Relaxed structures from a DFT study of EtCp adsorbed on Ni/Si-terminated NiSi(010) (axes b < a < c)

They can include metastable forms and reference structures, such as a clean host or a free molecule. Learned potentials proposed many of the starting structures, and made any amorphous part.

A slab (C7H9Ni40Si40), relaxed in rev-vdW-DF2 with the first 32 atoms held:
96
Lattice="11.2008 0 0 -5.6004 10.3126 0 0 0 25" pbc="T T F"
Ni 1.742 0.04 6
Ni 7.342 0.04 6
Si -0.473 0.931 6
Si 5.128 0.931 6
Ni 1.058 2.618 6
Ni 6.659 2.618 6
Si 3.273 3.509 6
Si 8.873 3.509 6
Ni 1.742 5.196 6
Ni 7.343 5.196 6
Si -0.473 6.087 6
Si 5.128 6.087 6
Ni 1.058 7.774 6
Ni 6.659 7.774 6
Si -2.328 8.666 6
Si 3.273 8.666 6
Si 2.328 1.647 7.682
Si 7.928 1.647 7.682
Ni -1.058 2.538 7.682
Ni 4.542 2.538 7.682
Si 0.473 4.225 7.682
Si 6.073 4.225 7.682
Ni -1.742 5.117 7.682
Ni 3.858 5.117 7.682
Si -3.273 6.803 7.682
Si 2.328 6.803 7.682
Ni -1.058 7.695 7.682
Ni 4.542 7.695 7.682
Si 0.473 9.382 7.682
Si 6.073 9.382 7.682
Ni -1.742 10.273 7.682
Ni 3.858 10.273 7.682
Ni 7.39 0.056 9.338
Si 5.21 0.985 9.263
Ni 1.023 2.626 9.349
Si 3.262 3.562 9.341
Si -0.436 6.033 9.327
Ni 6.621 7.777 9.343
Si -2.422 8.651 9.267
Si 3.279 8.669 9.347
Ni 1.702 0.055 9.36
Si -0.494 0.92 9.385
Ni 6.69 2.663 9.379
Si 8.896 3.5 9.387
Ni 1.739 5.208 9.395
Ni 7.332 5.212 9.412
Si 5.106 6.085 9.378
Ni 1.089 7.77 9.362
Ni -1.056 7.681 10.793
Ni -1.723 10.303 10.75
Si 0.4 9.424 10.912
Si 2.356 1.683 10.954
Ni 4.512 2.575 10.958
Ni -1.755 5.11 11.026
Ni 4.51 7.709 11.028
Si 7.948 1.588 11.061
Ni -1.101 2.458 11.145
Si 0.422 4.139 11.067
Si 6.024 4.262 11.068
Ni 3.888 5.167 11.138
Si 2.316 6.816 11.114
Si -3.233 6.896 11.065
Si 6.16 9.268 11.114
Ni 3.905 10.234 11.104
Ni 2.017 0.071 12.456
Ni 7.145 0.088 12.534
Ni 6.562 2.599 12.505
Ni 1.694 5.181 12.545
Ni 7.325 5.301 12.521
Ni 0.855 7.879 12.491
Si 4.972 0.875 12.625
Ni 1.059 2.511 12.579
Si 3.151 3.443 12.645
Si 8.67 3.493 12.63
Si -0.419 6.046 12.605
Si -1.981 8.733 12.61
Si 3.04 8.697 12.646
Si -0.249 0.603 12.826
Si 5.261 6.332 12.754
Ni -4.166 7.921 12.87
C 3.997 8.5 14.282
C 5.036 9.67 14.389
C 4.769 7.157 14.46
C 6.332 8.957 14.675
C 6.18 7.579 14.838
H -2.156 7.296 15.135
H 3.253 8.596 15.09
H -4.01 9.505 15.069
H 10.376 0.022 15.234
H 7.096 5.671 15.173
H 4.301 6.489 15.2
C 7.031 6.657 15.673
C -2.775 7.151 16.035
H 6.453 6.471 16.601
H -2.81 8.108 16.578
H -2.265 6.419 16.677

A slab (C7H9Ni40Si40), relaxed in rev-vdW-DF2 with the first 32 atoms held:
96
Lattice="11.2008 0 0 -5.6004 10.3126 0 0 0 25" pbc="T T F"
Ni 1.742 0.04 6
Ni 7.342 0.04 6
Si -0.473 0.931 6
Si 5.128 0.931 6
Ni 1.058 2.618 6
Ni 6.659 2.618 6
Si 3.273 3.509 6
Si 8.873 3.509 6
Ni 1.742 5.196 6
Ni 7.343 5.196 6
Si -0.473 6.087 6
Si 5.128 6.087 6
Ni 1.058 7.774 6
Ni 6.659 7.774 6
Si -2.328 8.666 6
Si 3.273 8.666 6
Si 2.328 1.647 7.682
Si 7.928 1.647 7.682
Ni -1.058 2.538 7.682
Ni 4.542 2.538 7.682
Si 0.473 4.225 7.682
Si 6.073 4.225 7.682
Ni -1.742 5.117 7.682
Ni 3.858 5.117 7.682
Si -3.273 6.803 7.682
Si 2.328 6.803 7.682
Ni -1.058 7.695 7.682
Ni 4.542 7.695 7.682
Si 0.473 9.382 7.682
Si 6.073 9.382 7.682
Ni -1.742 10.273 7.682
Ni 3.858 10.273 7.682
Si 5.165 0.879 9.325
Ni 1.02 2.621 9.339
Si 3.179 3.496 9.266
Si 8.88 3.512 9.345
Ni 7.389 5.211 9.338
Si 5.206 6.142 9.269
Si 3.266 8.718 9.344
Ni 1.73 0.056 9.411
Ni 7.34 0.051 9.395
Si -0.495 0.927 9.38
Ni 6.69 2.615 9.36
Ni 1.703 5.211 9.359
Si -0.493 6.077 9.383
Ni 1.024 7.783 9.352
Ni 6.688 7.819 9.381
Si -2.308 8.657 9.385
Ni 4.544 2.526 10.793
Ni 3.878 5.142 10.76
Si 6.002 4.264 10.912
Ni -1.089 2.553 11.028
Si 2.355 6.831 10.955
Ni 4.511 7.734 10.971
Ni -1.756 10.271 11.02
Ni 9.488 0.012 11.145
Si 2.366 1.741 11.056
Si 7.916 1.662 11.112
Si 0.557 4.114 11.111
Ni -1.697 5.077 11.1
Si -3.25 6.745 11.056
Ni -1.102 7.618 11.139
Si 0.418 9.306 11.065
Si 6.027 9.422 11.076
Ni 1.729 0.156 12.524
Ni 6.459 2.721 12.492
Ni 2.009 5.221 12.46
Ni 7.153 5.241 12.529
Ni 6.568 7.752 12.502
Ni 7.283 0.039 12.55
Si 5.162 0.899 12.616
Si 8.646 3.537 12.647
Si 3.621 3.565 12.625
Si 4.983 6.026 12.626
Ni 1.048 7.67 12.568
Si 3.126 8.607 12.626
Si -2.531 8.656 12.624
Si -0.342 1.184 12.765
Si -0.259 5.77 12.818
Ni 1.428 2.763 12.859
C -1.6 3.357 14.285
C -0.578 4.539 14.39
C -0.837 2.002 14.49
C 0.726 3.842 14.663
C 0.583 2.462 14.777
H 4.897 9.494 14.894
H 1.591 4.387 15.046
H 8.851 3.451 15.091
H 8.675 0.905 15.217
H -0.841 5.208 15.23
H 1.319 1.812 15.255
C 9.711 1.111 15.547
C 4.832 10.105 15.811
H -5.342 10.261 16.173
H 9.629 1.687 16.49
H 4.297 9.511 16.566

A slab (C7H9Ni40Si40), relaxed in rev-vdW-DF2 with the first 32 atoms held:
96
Lattice="11.2008 0 0 -5.6004 10.3126 0 0 0 25" pbc="T T F"
Ni 1.742 0.04 6
Ni 7.342 0.04 6
Si -0.473 0.931 6
Si 5.128 0.931 6
Ni 1.058 2.618 6
Ni 6.659 2.618 6
Si 3.273 3.509 6
Si 8.873 3.509 6
Ni 1.742 5.196 6
Ni 7.343 5.196 6
Si -0.473 6.087 6
Si 5.128 6.087 6
Ni 1.058 7.774 6
Ni 6.659 7.774 6
Si -2.328 8.666 6
Si 3.273 8.666 6
Si 2.328 1.647 7.682
Si 7.928 1.647 7.682
Ni -1.058 2.538 7.682
Ni 4.542 2.538 7.682
Si 0.473 4.225 7.682
Si 6.073 4.225 7.682
Ni -1.742 5.117 7.682
Ni 3.858 5.117 7.682
Si -3.273 6.803 7.682
Si 2.328 6.803 7.682
Ni -1.058 7.695 7.682
Ni 4.542 7.695 7.682
Si 0.473 9.382 7.682
Si 6.073 9.382 7.682
Ni -1.742 10.273 7.682
Ni 3.858 10.273 7.682
Ni 1.788 0.055 9.339
Si -0.394 0.984 9.267
Si 8.863 3.562 9.342
Si 5.165 6.032 9.326
Ni 1.021 7.777 9.341
Si -2.321 8.668 9.347
Si 3.179 8.652 9.266
Ni 7.303 0.056 9.357
Si 5.106 0.922 9.384
Ni 6.624 2.627 9.352
Ni 1.089 2.662 9.379
Si 3.295 3.5 9.387
Ni 1.731 5.212 9.41
Ni 7.34 5.208 9.395
Si -0.495 6.085 9.379
Ni 6.69 7.77 9.36
Ni 4.546 7.68 10.79
Ni 3.878 10.298 10.759
Si 6.002 9.421 10.913
Si 7.957 1.678 10.957
Ni -1.089 2.575 10.961
Ni 3.846 5.11 11.027
Ni -1.089 7.71 11.032
Si 2.346 1.588 11.06
Ni 4.499 2.46 11.145
Si 6.022 4.143 11.068
Si 0.424 4.262 11.068
Ni -1.714 5.168 11.141
Si -3.285 6.817 11.115
Si 2.369 6.894 11.057
Si 0.555 9.278 11.107
Ni -1.698 10.234 11.101
Ni 1.547 0.087 12.534
Ni 7.616 0.067 12.462
Ni 0.961 2.599 12.505
Ni 7.289 5.186 12.549
Ni 1.724 5.302 12.521
Ni 6.456 7.879 12.495
Si 10.575 0.874 12.627
Ni 6.658 2.514 12.576
Si 8.747 3.448 12.643
Si 3.068 3.493 12.629
Si 5.172 6.051 12.615
Si 3.622 8.717 12.622
Si -2.558 8.695 12.651
Si 5.344 0.615 12.818
Si -0.341 6.331 12.76
Ni 1.425 7.922 12.847
C -1.597 8.507 14.287
C -0.568 9.688 14.385
C -0.815 7.169 14.467
C 0.736 8.985 14.649
C 0.603 7.604 14.802
H 1.599 9.532 15.038
H -2.34 8.601 15.097
H 4.776 0.038 15.231
H 1.551 5.71 15.18
H -1.27 6.506 15.218
H 2.569 7.117 15.517
C 1.539 6.733 15.601
C 1.118 6.676 17.078
H 0.101 6.273 17.19
H 1.137 7.679 17.53
H 1.801 6.03 17.647

A slab (C7H9Ni40Si40), relaxed in rev-vdW-DF2 with the first 32 atoms held:
96
Lattice="11.2008 0 0 -5.6004 10.3126 0 0 0 25" pbc="T T F"
Ni 1.742 0.04 6
Ni 7.342 0.04 6
Si -0.473 0.931 6
Si 5.128 0.931 6
Ni 1.058 2.618 6
Ni 6.659 2.618 6
Si 3.273 3.509 6
Si 8.873 3.509 6
Ni 1.742 5.196 6
Ni 7.343 5.196 6
Si -0.473 6.087 6
Si 5.128 6.087 6
Ni 1.058 7.774 6
Ni 6.659 7.774 6
Si -2.328 8.666 6
Si 3.273 8.666 6
Si 2.328 1.647 7.682
Si 7.928 1.647 7.682
Ni -1.058 2.538 7.682
Ni 4.542 2.538 7.682
Si 0.473 4.225 7.682
Si 6.073 4.225 7.682
Ni -1.742 5.117 7.682
Ni 3.858 5.117 7.682
Si -3.273 6.803 7.682
Si 2.328 6.803 7.682
Ni -1.058 7.695 7.682
Ni 4.542 7.695 7.682
Si 0.473 9.382 7.682
Si 6.073 9.382 7.682
Ni -1.742 10.273 7.682
Ni 3.858 10.273 7.682
Si -0.416 0.939 9.304
Si 5.127 0.94 9.347
Si 8.868 3.53 9.33
Ni 7.339 5.206 9.341
Si -0.459 6.096 9.343
Si 3.244 8.64 9.334
Si -2.336 8.675 9.345
Ni 7.321 0.042 9.377
Ni 1.755 0.056 9.359
Ni 1.082 2.636 9.378
Ni 6.651 2.635 9.355
Si 3.279 3.514 9.356
Ni 1.754 5.201 9.38
Si 5.124 6.096 9.363
Ni 1.049 7.79 9.356
Ni 6.656 7.796 9.382
Ni 3.86 10.266 10.883
Si 7.995 1.672 10.975
Ni -1.032 2.542 10.962
Ni 4.513 2.525 11.039
Si 6.049 4.217 11.032
Ni -1.706 5.12 11.015
Si -3.276 6.749 11.023
Si 2.348 6.816 11.035
Ni -1.079 7.697 11.027
Ni 4.524 7.706 11.041
Ni -1.74 10.29 11.032
Si 2.306 1.625 11.097
Si 0.471 4.218 11.057
Ni 3.88 5.12 11.07
Si 0.432 9.392 11.072
Si 6.068 9.435 11.091
Ni 7.366 0.121 12.511
Ni 6.747 2.659 12.501
Ni 6.625 7.778 12.532
Si -2.525 8.666 12.502
Si 10.598 0.897 12.626
Ni 1.739 5.233 12.555
Ni 7.357 5.189 12.569
Ni 1.075 7.818 12.571
Si 5.198 1.006 12.711
Ni 0.976 2.601 12.701
Si 3.202 3.499 12.665
Si 8.876 3.474 12.686
Si 5.215 6.037 12.694
Si -0.391 6.077 12.678
Si 3.21 8.696 12.67
Ni 1.681 0.113 12.832
C 4.125 1.204 14.339
C 3.41 2.59 14.346
C 1.921 2.288 14.528
C 3.012 0.215 14.589
C 1.779 0.858 14.832
H 5.967 8.662 14.91
H -2.367 9.552 15.028
H 1.321 2.998 15.114
H 3.817 3.258 15.123
H 4.853 1.14 15.169
H -0.29 0.76 15.391
C 0.676 0.348 15.729
C 6.172 9.146 15.88
H -4.104 8.708 16.285
H 5.351 8.886 16.563
H 0.862 0.801 16.723

A slab (C7H9Ni40Si40), relaxed in rev-vdW-DF2 with the first 32 atoms held:
96
Lattice="11.2008 0 0 -5.6004 10.3126 0 0 0 25" pbc="T T F"
Ni 1.742 0.04 6
Ni 7.342 0.04 6
Si -0.473 0.931 6
Si 5.128 0.931 6
Ni 1.058 2.618 6
Ni 6.659 2.618 6
Si 3.273 3.509 6
Si 8.873 3.509 6
Ni 1.742 5.196 6
Ni 7.343 5.196 6
Si -0.473 6.087 6
Si 5.128 6.087 6
Ni 1.058 7.774 6
Ni 6.659 7.774 6
Si -2.328 8.666 6
Si 3.273 8.666 6
Si 2.328 1.647 7.682
Si 7.928 1.647 7.682
Ni -1.058 2.538 7.682
Ni 4.542 2.538 7.682
Si 0.473 4.225 7.682
Si 6.073 4.225 7.682
Ni -1.742 5.117 7.682
Ni 3.858 5.117 7.682
Si -3.273 6.803 7.682
Si 2.328 6.803 7.682
Ni -1.058 7.695 7.682
Ni 4.542 7.695 7.682
Si 0.473 9.382 7.682
Si 6.073 9.382 7.682
Ni -1.742 10.273 7.682
Ni 3.858 10.273 7.682
Ni 1.741 0.05 9.346
Ni 7.37 0.037 9.341
Si 5.158 0.938 9.327
Si -0.444 0.952 9.335
Si 3.268 3.519 9.344
Si 8.851 3.518 9.338
Si -0.428 6.091 9.318
Si -2.359 8.675 9.309
Ni 6.659 2.637 9.362
Ni 1.075 2.651 9.405
Ni 1.759 5.213 9.355
Ni 7.312 5.21 9.393
Si 5.109 6.097 9.358
Ni 1.082 7.787 9.363
Ni 6.631 7.781 9.362
Si 3.289 8.636 9.379
Ni -1.733 5.146 10.947
Ni -1.067 7.715 10.935
Si 2.381 1.613 11.028
Si 7.975 1.644 11.006
Ni 4.541 2.534 11.003
Ni -1.054 2.568 11.002
Ni 3.852 5.112 11.043
Si -3.235 6.848 11.004
Si 6.054 9.345 11.039
Si 0.462 9.396 11
Ni -1.715 10.257 10.973
Ni 3.886 10.279 10.984
Si 6.028 4.236 11.076
Si 0.456 4.317 11.076
Si 2.289 6.74 11.107
Ni 4.506 7.65 11.135
Ni 1.763 0.034 12.548
Ni 7.334 0.094 12.548
Ni 6.69 2.632 12.521
Ni 1.07 2.658 12.455
Ni 7.386 5.265 12.501
Si -0.363 0.918 12.61
Si 5.209 0.903 12.617
Si 3.195 3.514 12.63
Si 8.797 3.512 12.618
Ni 0.998 7.846 12.551
Ni 6.71 7.8 12.577
Si 3.165 8.718 12.612
Si -0.531 6.148 12.659
Si -2.334 8.622 12.693
Ni 1.647 5.278 12.829
Si 5.219 6.052 12.763
C 4.241 5.466 14.34
C 4.007 3.947 14.448
C 2.819 5.985 14.45
H 2.632 7.044 14.624
H 4.862 3.304 14.676
H 1.62 2.01 14.978
C 2.018 4.979 15.062
C 2.753 3.778 15.172
H 4.821 5.803 15.227
H 3.945 1.19 15.369
H 1.032 5.135 15.5
C 2.247 2.506 15.756
C 3.324 1.525 16.215
H 1.548 2.747 16.574
H 2.863 0.63 16.654
H 3.988 1.977 16.967
